Relaxed structures from a DFT study of CH2 adsorbed on Si/Ti-terminated Ti5Si3(0001)

They can include metastable forms and reference structures, such as a clean host or a free molecule. Learned potentials proposed many of the starting structures, and made any amorphous part.

A slab (CH2Si36Ti54), relaxed in rev-vdW-DF2 with the first 48 atoms held:
93
Lattice="12.894 0 0 -6.447 11.1665 0 0 0 22.5" pbc="T T F"
Si 6.447 0.807 6
Si 2.525 1.458 6
Si 10.369 1.458 6
Ti 0 1.858 6
Ti 4.838 2.793 6
Ti 8.056 2.793 6
Si 0 4.529 6
Si 3.922 5.18 6
Si 8.972 5.18 6
Ti 6.447 5.58 6
Ti -1.609 6.515 6
Ti 1.609 6.515 6
Si 6.447 8.251 6
Si -2.525 8.902 6
Si 2.525 8.902 6
Ti 0 9.303 6
Ti -4.838 10.237 6
Ti 4.838 10.237 6
Ti 4.298 0 7.276
Ti 8.596 0 7.276
Ti -2.149 3.722 7.276
Ti 2.149 3.722 7.276
Ti -4.298 7.444 7.276
Ti 4.298 7.444 7.276
Ti 1.609 0.929 8.552
Ti 11.285 0.929 8.552
Ti 6.447 1.864 8.552
Si 3.922 2.264 8.552
Si 8.972 2.264 8.552
Si 0 2.915 8.552
Ti 4.838 4.651 8.552
Ti 8.056 4.651 8.552
Ti 0 5.586 8.552
Si -2.525 5.987 8.552
Si 2.525 5.987 8.552
Si 6.447 6.637 8.552
Ti -1.609 8.373 8.552
Ti 1.609 8.373 8.552
Ti 6.447 9.308 8.552
Si -3.922 9.709 8.552
Si 3.922 9.709 8.552
Si 0 10.36 8.552
Ti 4.298 0 9.829
Ti 8.596 0 9.829
Ti -2.149 3.722 9.829
Ti 2.149 3.722 9.829
Ti -4.298 7.444 9.829
Ti 4.298 7.444 9.829
Ti 4.878 2.817 11.037
Ti 8.022 2.814 11.032
Ti 6.447 5.54 11.033
Si 6.448 0.77 11.102
Si 2.578 1.489 11.146
Si 10.326 1.484 11.126
Ti 0.002 1.828 11.08
Si -0.001 4.503 11.081
Si 3.889 5.2 11.103
Si 8.997 5.194 11.129
Ti -1.583 6.531 11.087
Ti 1.575 6.535 11.084
Si 6.448 8.201 11.125
Si -2.549 8.915 11.081
Si 2.543 8.912 11.069
Ti 0 9.265 11.085
Ti -4.862 10.255 11.079
Ti 4.86 10.251 11.091
Ti -2.12 3.761 12.538
Ti 2.118 3.775 12.545
Ti -4.25 7.448 12.537
Ti 4.241 7.473 12.536
Ti -2.117 11.115 12.544
Ti 2.143 11.102 12.536
Ti 1.561 0.901 13.473
Ti 11.312 0.918 13.474
Ti 6.462 1.948 13.475
Si 3.829 2.211 13.493
Si 9.015 2.231 13.515
Ti 4.914 4.625 13.477
Ti 7.965 4.598 13.519
Ti 0.001 5.568 13.471
Si 6.441 6.689 13.517
Ti -1.625 8.383 13.471
Ti 1.628 8.385 13.469
Ti 6.451 9.337 13.474
Si 0 2.883 13.698
Si -2.496 6.003 13.705
Si 2.499 6.011 13.713
Si -3.95 9.724 13.695
Si 3.964 9.734 13.725
Si 0.008 10.325 13.717
C 6.208 3.581 14.762
H 6.523 2.751 15.449
H 5.671 4.28 15.456

A slab (CH2Si36Ti54, net moment 1.4 μB), relaxed in rev-vdW-DF2 with the first 48 atoms held:
93
Lattice="12.894 0 0 -6.447 11.1665 0 0 0 22.5" pbc="T T F"
Si 6.447 0.807 6
Si 2.525 1.458 6
Si 10.369 1.458 6
Ti 0 1.858 6
Ti 4.838 2.793 6
Ti 8.056 2.793 6
Si 0 4.529 6
Si 3.922 5.18 6
Si 8.972 5.18 6
Ti 6.447 5.58 6
Ti -1.609 6.515 6
Ti 1.609 6.515 6
Si 6.447 8.251 6
Si -2.525 8.902 6
Si 2.525 8.902 6
Ti 0 9.303 6
Ti -4.838 10.237 6
Ti 4.838 10.237 6
Ti 4.298 0 7.276
Ti 8.596 0 7.276
Ti -2.149 3.722 7.276
Ti 2.149 3.722 7.276
Ti -4.298 7.444 7.276
Ti 4.298 7.444 7.276
Ti 1.609 0.929 8.552
Ti 11.285 0.929 8.552
Ti 6.447 1.864 8.552
Si 3.922 2.264 8.552
Si 8.972 2.264 8.552
Si 0 2.915 8.552
Ti 4.838 4.651 8.552
Ti 8.056 4.651 8.552
Ti 0 5.586 8.552
Si -2.525 5.987 8.552
Si 2.525 5.987 8.552
Si 6.447 6.637 8.552
Ti -1.609 8.373 8.552
Ti 1.609 8.373 8.552
Ti 6.447 9.308 8.552
Si -3.922 9.709 8.552
Si 3.922 9.709 8.552
Si 0 10.36 8.552
Ti 4.298 0 9.829
Ti 8.596 0 9.829
Ti -2.149 3.722 9.829
Ti 2.149 3.722 9.829
Ti -4.298 7.444 9.829
Ti 4.298 7.444 9.829
Si 6.45 0.764 11.108
Si 2.558 1.476 11.096
Si 10.348 1.47 11.078
Ti 0.004 1.824 11.081
Ti 4.871 2.803 11.079
Ti 8.032 2.807 11.086
Si -0.004 4.489 11.086
Si 3.896 5.195 11.098
Si 9.01 5.199 11.108
Ti 6.454 5.547 11.079
Ti -1.581 6.53 11.051
Ti 1.572 6.537 11.083
Si 6.447 8.214 11.096
Si -2.552 8.918 11.115
Si 2.558 8.926 11.086
Ti 0.001 9.271 11.051
Ti -4.864 10.252 11.082
Ti 4.87 10.251 11.081
Ti 8.63 0.02 12.532
Ti 2.142 3.729 12.541
Ti 10.745 3.683 12.533
Ti 4.288 7.447 12.541
Ti -4.3 7.457 12.54
Ti -2.161 11.162 12.54
Ti 1.628 0.925 13.47
Ti 11.282 0.931 13.464
Ti 6.446 1.875 13.472
Ti 4.863 4.637 13.453
Ti 8.046 4.646 13.472
Ti -0.017 5.582 13.469
Ti -1.517 8.32 13.478
Ti 1.604 8.39 13.469
Ti 6.459 9.294 13.47
Si -2.527 5.968 13.605
Si 0.015 10.37 13.605
Si 3.949 2.281 13.672
Si 8.937 2.284 13.701
Si 0.004 2.873 13.677
Si 2.513 5.993 13.664
Si 6.446 6.606 13.672
Si -3.928 9.712 13.682
Si 3.961 9.727 13.677
C 0.935 6.904 14.806
H 0.46 6.172 15.506
H 1.331 7.682 15.505
